Relaxed structures: I4/mcm CuAl2(101) on Pnma NiSi(111)

5 cells of CuAl2(101) on 3 of NiSi(111), with [10-1] along [10-1]; the film is strained by +3.0% and −3.8% in the plane and +0.7% along its normal. The learned potential PET-MAD placed the film on the substrate, for up to three pairs of terminations. DFT then relaxed up to 6 Å on each side of the interface, with the rest of the substrate held and the rest of the film rigid, and the same atoms of each slab alone.

The strained slab of I4/mcm CuAl2(101) alone (70 Al and 35 Cu atoms), relaxed in r2SCAN+rVV10:
105
Lattice="4.2806 6.2264 0 -14.0121 6.2264 0 0 0 25.6" pbc="T T F"
Al -2.504 3.452 6.886
Al 2.011 4.697 6.886
Al -11.767 5.942 6.886
Al -7.252 7.188 6.886
Al -2.738 8.433 6.886
Cu -7.435 4.666 7.146
Cu -2.921 5.911 7.146
Cu 1.594 7.157 7.146
Cu -12.184 8.402 7.146
Cu -7.67 9.647 7.146
Al -0.239 0.889 7.58
Al -4.987 4.625 7.58
Al -0.473 5.87 7.58
Al -9.736 8.361 7.58
Al -5.221 9.606 7.58
Al -4.281 2.244 8.673
Al 0.234 3.489 8.672
Al -9.03 5.98 8.673
Al -4.515 7.225 8.672
Al -9.264 10.961 8.672
Cu -1.822 2.184 9.07
Cu -6.57 5.92 9.07
Cu -2.056 7.165 9.07
Cu -11.319 9.656 9.07
Cu -6.804 10.901 9.07
Al -7.082 3.417 9.364
Al -2.567 4.662 9.364
Al 1.947 5.907 9.364
Al -11.831 7.153 9.364
Al -7.316 8.398 9.364
Al -0.212 0.962 10.599
Al -4.961 4.698 10.599
Al -0.446 5.943 10.599
Al -9.71 8.434 10.599
Al -5.195 9.679 10.599
Cu -0.972 3.438 10.933
Cu -10.236 5.929 10.933
Cu -5.721 7.174 10.933
Cu -1.206 8.419 10.933
Cu -10.47 10.91 10.933
Al -3.036 2.097 11.291
Al 1.479 3.342 11.291
Al -7.785 5.833 11.291
Al -3.27 7.078 11.291
Al -8.019 10.814 11.291
Al -7.126 3.458 12.44
Al -2.612 4.703 12.44
Al 1.903 5.948 12.44
Al -11.875 7.193 12.44
Al -7.36 8.439 12.44
Cu -4.674 3.37 12.817
Cu -0.159 4.615 12.817
Cu -9.422 7.106 12.817
Cu -4.908 8.351 12.817
Cu -9.657 12.087 12.817
Al -0.704 2.108 13.12
Al -9.967 4.598 13.12
Al -5.453 5.843 13.12
Al -0.938 7.089 13.12
Al -10.201 9.579 13.12
Al -3.082 2.203 14.389
Al 1.433 3.449 14.389
Al -7.83 5.939 14.389
Al -3.316 7.185 14.389
Al -8.064 10.92 14.389
Cu -3.846 4.665 14.659
Cu 0.668 5.91 14.659
Cu -13.11 7.155 14.659
Cu -8.595 8.401 14.659
Cu -4.08 9.646 14.659
Al -5.919 3.349 15.076
Al -1.404 4.594 15.076
Al 3.111 5.839 15.076
Al -10.667 7.085 15.076
Al -6.153 8.33 15.076
Al -0.73 2.194 16.136
Al -9.993 4.684 16.136
Al -5.478 5.93 16.136
Al -0.964 7.175 16.136
Al -10.227 9.665 16.136
Cu -7.552 4.675 16.556
Cu -3.037 5.921 16.556
Cu 1.478 7.166 16.556
Cu -12.3 8.411 16.556
Cu -7.786 9.656 16.556
Al -3.539 3.444 16.892
Al 0.976 4.689 16.892
Al -12.802 5.934 16.892
Al -8.288 7.18 16.892
Al -3.773 8.425 16.892
Al -5.957 3.58 18.181
Al -1.442 4.825 18.181
Al 3.072 6.071 18.181
Al -10.706 7.316 18.181
Al -6.191 8.561 18.181
Cu -1.915 2.281 18.454
Cu -6.664 6.016 18.454
Cu -2.149 7.262 18.454
Cu -11.413 9.752 18.454
Cu -6.898 10.998 18.454
Al 0.387 2.626 18.678
Al -8.876 5.117 18.678
Al -4.361 6.362 18.678
Al 0.153 7.607 18.678
Al -9.11 10.098 18.678

The interface (70 Al, 35 Cu, 60 Ni and 60 Si atoms), relaxed in r2SCAN+rVV10:
225
Lattice="4.2806 6.2264 0 -14.0121 6.2264 0 0 0 38.4" pbc="T T F"
Ni -11.272 7.168 6.99
Ni -5.175 7.168 6.99
Ni 0.923 7.168 6.99
Si -1.191 1.406 7.28
Si -9.106 7.633 7.28
Si -3.008 7.633 7.28
Si -11.307 5.046 7.466
Si -5.209 5.046 7.466
Si 0.888 5.046 7.466
Si -8.976 4.424 7.609
Si -2.879 4.424 7.609
Ni -13.497 6.068 7.599
Ni -7.399 6.068 7.599
Ni -1.302 6.068 7.599
Si -10.793 10.65 7.609
Si 1.106 2.139 7.936
Ni -6.794 3.553 7.861
Ni -0.696 3.553 7.861
Si -6.808 8.365 7.936
Si -0.711 8.365 7.936
Ni -8.611 9.779 7.861
Ni -2.784 2.45 8.798
Ni -10.699 8.677 8.798
Ni -4.601 8.677 8.798
Ni -9.773 6.186 9.007
Ni -3.675 6.186 9.007
Ni 2.422 6.186 9.007
Si -13.656 6.534 9.758
Si -7.558 6.534 9.758
Si -1.461 6.534 9.758
Ni -5.838 5 9.905
Ni 0.259 5 9.905
Ni -7.655 11.226 9.905
Si -7.236 3.247 10.116
Si -1.139 3.247 10.116
Si -3.595 4.207 10.12
Si 2.502 4.207 10.12
Si -9.053 9.473 10.116
Si -5.412 10.433 10.12
Ni -5.005 2.459 10.289
Ni 1.093 2.459 10.289
Ni -6.822 8.685 10.289
Si -11.21 7.145 10.478
Si -5.112 7.145 10.478
Si 0.985 7.145 10.478
Ni -1.063 1.245 11.232
Ni -8.978 7.471 11.232
Ni -2.88 7.471 11.232
Ni -8.003 4.991 11.496
Ni -1.905 4.991 11.496
Ni -9.82 11.217 11.496
Si -11.86 5.287 12.203
Si -5.763 5.287 12.203
Si 0.335 5.287 12.203
Ni -4.054 3.76 12.414
Ni 2.044 3.76 12.414
Ni -5.871 9.986 12.414
Si 0.635 1.997 12.557
Si -1.805 3 12.617
Si -7.279 8.223 12.557
Si -1.182 8.223 12.557
Si -9.72 9.226 12.617
Si -3.622 9.226 12.617
Ni -11.129 7.463 12.76
Ni -5.031 7.463 12.76
Ni 1.067 7.463 12.76
Si -9.42 5.936 12.971
Si -3.322 5.936 12.971
Si 2.776 5.936 12.971
Ni -13.275 6.222 13.683
Ni -7.181 6.236 13.688
Ni -1.083 6.223 13.717
Ni -8.006 9.984 13.936
Ni -6.194 3.748 13.959
Ni -0.122 3.752 13.99
Si -3.955 4.048 14.726
Si 2.115 4.074 14.709
Si -5.757 10.291 14.686
Ni -10.173 8.749 14.828
Ni -2.279 2.499 14.907
Ni -4.069 8.745 14.904
Si -11.58 6.996 15.02
Si -5.473 6.96 15.042
Si -0.039 1.734 15.081
Si 0.593 6.943 15.114
Si -7.913 7.992 15.088
Si -1.829 7.972 15.102
Ni -9.313 6.239 15.244
Ni -3.237 6.221 15.29
Ni 2.843 6.218 15.258
Si -7.597 4.703 15.437
Si -9.44 10.931 15.407
Si -1.513 4.693 15.542
Ni -7.187 11.253 16.129
Ni -5.36 4.956 16.247
Ni 1.647 2.467 16.339
Ni 0.73 4.956 16.325
Ni -6.224 8.767 16.406
Ni -4.46 2.473 16.482
Si -10.008 9.008 17.049
Si -2.223 2.768 17.197
Si -4.06 9.105 17.234
Ni -0.475 1.3 17.411
Ni -8.316 7.579 17.429
Ni -2.307 7.593 17.415
Si -6.035 6.794 17.531
Ni -7.611 5.135 17.632
Si -9.842 5.961 17.587
Si -12.263 6.825 17.63
Ni -9.4 11.278 17.626
Si 2.383 5.836 17.69
Si -3.779 5.94 17.686
Si -0.063 6.739 17.703
Si -7.696 9.77 17.841
Ni -1.476 4.969 17.872
Si -5.983 3.517 18.043
Si 0.271 3.379 18.089
Ni 2.463 3.667 18.245
Ni -3.781 3.819 18.449
Ni -5.554 10.174 18.536
Cu 1.414 7.265 19.503
Al -11.358 5.626 19.693
Al -7.421 6.831 19.685
Al -2.973 8.042 19.695
Al -9.851 8.377 19.7
Al -1.838 3.341 19.775
Cu -7.626 4.29 19.927
Cu -3.025 5.572 19.944
Cu -12.306 8.207 19.851
Al -0.33 0.682 20.023
Al 2.221 4.804 20.114
Cu -7.637 9.372 20.064
Al -0.491 5.734 20.227
Al -5.137 4.289 20.424
Al -5.273 9.196 20.692
Al -9.347 10.81 21.416
Al -4.353 1.987 21.499
Al 0.21 3.28 21.547
Al -9.215 5.91 21.512
Al -4.612 6.777 21.537
Cu -1.902 1.851 21.756
Cu -6.754 5.589 21.821
Cu -2.122 6.844 21.799
Cu -11.359 9.343 21.857
Cu -6.92 10.657 21.943
Al -11.978 6.914 22.08
Al -2.877 9.303 22.147
Al -2.721 4.347 22.207
Al -7.45 8.094 22.201
Al 1.728 5.723 22.44
Al -0.291 0.679 23.394
Al -5.099 4.386 23.404
Al -9.804 8.143 23.416
Al -5.272 9.392 23.446
Al -0.662 5.646 23.459
Cu -1.075 3.128 23.708
Cu -10.354 5.657 23.747
Cu -5.849 6.853 23.72
Cu -1.349 8.102 23.74
Cu -10.56 10.618 23.715
Al -3.15 1.8 24.07
Al 1.386 3.049 24.117
Al -7.896 5.53 24.124
Al -3.389 6.755 24.092
Al -8.13 10.524 24.137
Al -2.72 4.407 25.246
Al 1.795 5.652 25.246
Al -11.983 6.897 25.246
Al -7.468 8.142 25.246
Al -2.954 9.387 25.246
Cu -4.782 3.074 25.623
Cu -0.267 4.319 25.623
Cu -9.531 6.809 25.623
Cu -5.016 8.055 25.623
Cu -9.765 11.79 25.623
Al -0.812 1.811 25.926
Al -5.561 5.547 25.926
Al -1.046 6.792 25.926
Al -10.31 9.283 25.926
Al -5.795 10.528 25.926
Al -3.19 1.907 27.195
Al 1.325 3.152 27.195
Al -7.938 5.643 27.195
Al -3.424 6.888 27.195
Al -8.172 10.624 27.195
Cu -3.954 4.368 27.465
Cu 0.56 5.614 27.465
Cu -13.218 6.859 27.465
Cu -8.703 8.104 27.465
Cu -4.188 9.349 27.465
Al -6.027 3.052 27.882
Al -1.512 4.298 27.882
Al 3.003 5.543 27.882
Al -10.775 6.788 27.882
Al -6.261 8.034 27.882
Al -0.838 1.897 28.942
Al -5.586 5.633 28.942
Al -1.072 6.878 28.942
Al -10.335 9.369 28.942
Al -5.82 10.614 28.942
Cu -7.66 4.379 29.363
Cu -3.145 5.624 29.363
Cu 1.37 6.869 29.363
Cu -12.409 8.115 29.363
Cu -7.894 9.36 29.363
Al -3.647 3.148 29.698
Al 0.868 4.393 29.698
Al -8.396 6.883 29.698
Al -3.881 8.129 29.698
Al -8.63 11.864 29.698
Al -6.065 3.284 30.988
Al -1.55 4.529 30.988
Al 2.964 5.774 30.988
Al -10.814 7.019 30.988
Al -6.299 8.265 30.988
Cu -2.023 1.984 31.26
Cu -6.772 5.72 31.26
Cu -2.257 6.965 31.26
Cu -11.521 9.456 31.26
Cu -7.006 10.701 31.26
Al 0.279 2.33 31.485
Al -8.984 4.82 31.485
Al -4.469 6.066 31.485
Al 0.045 7.311 31.485
Al -9.218 9.801 31.485

The interface (70 Al, 35 Cu, 60 Ni and 60 Si atoms), relaxed in r2SCAN+rVV10:
225
Lattice="4.2806 6.2264 0 -14.0121 6.2264 0 0 0 38.4" pbc="T T F"
Ni -4.497 3.507 6.849
Ni 1.601 3.507 6.849
Ni -6.314 9.733 6.849
Ni -11.343 7.321 7.245
Ni -5.246 7.321 7.245
Ni 0.852 7.321 7.245
Si -1.274 1.474 7.609
Si -9.189 7.7 7.609
Si -3.091 7.7 7.609
Si -11.433 5.252 7.909
Si -5.335 5.252 7.909
Si 0.762 5.252 7.909
Si -8.956 4.412 7.963
Si -2.858 4.412 7.963
Ni -13.59 6.112 7.977
Ni -7.493 6.112 7.977
Ni -1.395 6.112 7.977
Si -10.773 10.638 7.963
Ni -6.799 3.598 8.264
Ni -0.702 3.598 8.264
Ni -8.616 9.825 8.264
Si 1.026 2.068 8.4
Si -6.889 8.295 8.4
Si -0.791 8.295 8.4
Ni -2.786 2.448 9.201
Ni -10.7 8.675 9.201
Ni -4.603 8.675 9.201
Ni -9.802 6.184 9.329
Ni -3.705 6.184 9.329
Ni 2.393 6.184 9.329
Si -13.675 6.51 10.166
Si -7.578 6.51 10.166
Si -1.48 6.51 10.166
Ni -5.837 5.004 10.305
Ni 0.26 5.004 10.305
Ni -7.654 11.231 10.305
Si -7.235 3.248 10.502
Si -1.138 3.248 10.502
Si -3.593 4.221 10.495
Si 2.504 4.22 10.495
Si -9.052 9.474 10.502
Si -5.41 10.447 10.495
Ni -5.003 2.46 10.675
Ni 1.095 2.46 10.675
Ni -6.82 8.687 10.675
Si -11.204 7.143 10.865
Si -5.106 7.142 10.865
Si 0.991 7.143 10.865
Ni -1.069 1.246 11.62
Ni -8.983 7.473 11.62
Ni -2.886 7.473 11.62
Ni -8.005 4.987 11.889
Ni -1.907 4.987 11.889
Ni -9.822 11.213 11.889
Si -11.86 5.287 12.594
Si -5.763 5.287 12.594
Si 0.335 5.287 12.594
Ni -4.054 3.76 12.805
Ni 2.044 3.76 12.805
Ni -5.871 9.986 12.805
Si 0.635 1.997 12.948
Si -7.279 8.223 12.948
Si -1.182 8.223 12.948
Si -1.805 3 13.008
Si -9.72 9.226 13.008
Si -3.622 9.226 13.008
Ni -11.129 7.463 13.151
Ni -5.031 7.463 13.151
Ni 1.067 7.463 13.151
Si -9.421 5.933 13.385
Si -3.33 5.933 13.372
Si 2.771 5.929 13.375
Ni -13.262 6.235 14.095
Ni -7.17 6.226 14.1
Ni -1.092 6.235 14.064
Ni -0.101 3.763 14.322
Ni -6.192 3.749 14.352
Ni -8.008 9.988 14.356
Si -3.895 4.042 15.056
Si 2.132 4.05 15.113
Si -5.78 10.296 15.111
Ni -10.173 8.742 15.267
Ni -4.058 8.772 15.31
Ni -2.193 2.52 15.357
Si -5.456 7.016 15.411
Si 0.625 6.982 15.409
Si 0.05 1.778 15.453
Si -11.576 6.985 15.488
Si -7.924 7.992 15.5
Si -1.825 7.976 15.519
Ni 2.881 6.232 15.643
Ni -9.317 6.233 15.671
Ni -3.212 6.227 15.659
Si -1.492 4.704 15.811
Si -7.601 4.698 15.885
Si -9.432 10.923 15.851
Ni -5.321 5.024 16.506
Ni 0.734 4.992 16.598
Ni -7.182 11.235 16.634
Ni -4.375 2.542 16.767
Ni -6.241 8.767 16.81
Ni -12.285 8.735 16.913
Si -9.973 9.088 17.518
Ni -0.493 1.401 17.645
Si -4.053 9.089 17.641
Si -2.325 2.917 17.831
Si -6.085 6.757 17.864
Si 0.103 6.83 17.921
Ni -8.266 7.581 17.851
Ni -2.337 7.564 17.929
Ni -1.455 5.134 17.991
Si -3.683 5.648 18.047
Si 2.368 5.898 17.975
Si -9.843 5.968 18.003
Si -5.87 3.506 18.131
Si -12.304 6.752 18.093
Ni -9.462 11.285 18.093
Ni -7.637 5.067 18.181
Si 0.175 3.5 18.313
Si -7.685 9.763 18.462
Al -11.365 8.945 19.538
Al -5.337 10.242 19.636
Cu -6.558 7.987 19.844
Al -1.08 1.463 19.92
Al -5.603 5.24 19.932
Cu -10.986 6.52 20.039
Al -1.299 6.511 20.009
Al -4.043 7.564 19.976
Cu -1.748 3.922 20.089
Cu 2.801 5.157 20.114
Cu -1.949 8.9 20.239
Al -8.484 6.529 20.31
Al -8.724 11.378 20.476
Al -3.761 2.647 20.585
Al 0.708 3.941 20.749
Al -3.352 5.394 21.638
Al -8.014 9.072 21.615
Al -7.777 4.23 21.664
Al 1.201 6.514 21.659
Al -12.556 7.705 21.682
Cu -5.505 8.95 21.838
Cu -10.067 7.69 21.924
Cu 3.669 6.42 22.002
Cu -5.371 3.976 22.06
Cu -0.911 5.192 22.052
Al -10.627 5.172 22.153
Al -10.807 10.104 22.206
Al -1.38 2.698 22.339
Al -6.147 6.541 22.256
Al -1.64 7.695 22.422
Al -3.745 2.737 23.544
Al -8.53 6.464 23.523
Al -4.023 7.732 23.541
Al -8.71 11.437 23.538
Al 0.81 3.968 23.553
Cu -9.271 8.927 23.84
Cu -4.764 10.198 23.811
Cu 0.214 1.455 23.87
Cu -4.532 5.232 23.866
Cu -0.005 6.436 23.881
Al 2.445 6.337 24.239
Al -11.32 7.585 24.209
Al -6.803 8.856 24.177
Al -6.592 3.877 24.278
Al -2.082 5.114 24.272
Al -1.413 2.733 25.368
Al -10.676 5.223 25.368
Al -6.162 6.469 25.368
Al -1.647 7.714 25.368
Al -10.911 10.204 25.368
Cu 1.04 2.645 25.745
Cu -8.224 5.136 25.745
Cu -3.709 6.381 25.745
Cu 0.806 7.627 25.745
Cu -8.458 10.117 25.745
Al -4.254 3.873 26.049
Al 0.261 5.119 26.049
Al -13.517 6.364 26.049
Al -9.003 7.609 26.049
Al -4.488 8.854 26.049
Al -6.632 3.969 27.317
Al -2.117 5.215 27.317
Al 2.398 6.46 27.317
Al -11.38 7.705 27.317
Al -6.866 8.95 27.317
Cu -2.648 2.695 27.587
Cu 1.867 3.94 27.587
Cu -7.396 6.431 27.587
Cu -2.882 7.676 27.587
Cu -7.63 11.412 27.587
Al -0.205 2.624 28.004
Al -9.469 5.115 28.004
Al -4.954 6.36 28.004
Al -0.439 7.605 28.004
Al -9.703 10.096 28.004
Al -4.279 3.96 29.065
Al 0.235 5.205 29.065
Al -13.543 6.45 29.065
Al -9.028 7.696 29.065
Al -4.514 8.941 29.065
Cu -1.838 3.951 29.485
Cu 2.676 5.196 29.485
Cu -11.102 6.441 29.485
Cu -6.587 7.686 29.485
Cu -2.072 8.932 29.485
Al -2.34 1.474 29.821
Al -7.089 5.21 29.821
Al -2.574 6.455 29.821
Al -11.838 8.946 29.821
Al -7.323 10.191 29.821
Al -0.244 2.855 31.11
Al -9.507 5.346 31.11
Al -4.992 6.591 31.11
Al -0.478 7.836 31.11
Al -9.741 10.327 31.11
Cu -5.465 4.046 31.383
Cu -0.95 5.292 31.383
Cu 3.564 6.537 31.383
Cu -10.214 7.782 31.383
Cu -5.699 9.027 31.383
Al -3.163 4.392 31.607
Al 1.352 5.637 31.607
Al -12.426 6.883 31.607
Al -7.911 8.128 31.607
Al -3.397 9.373 31.607
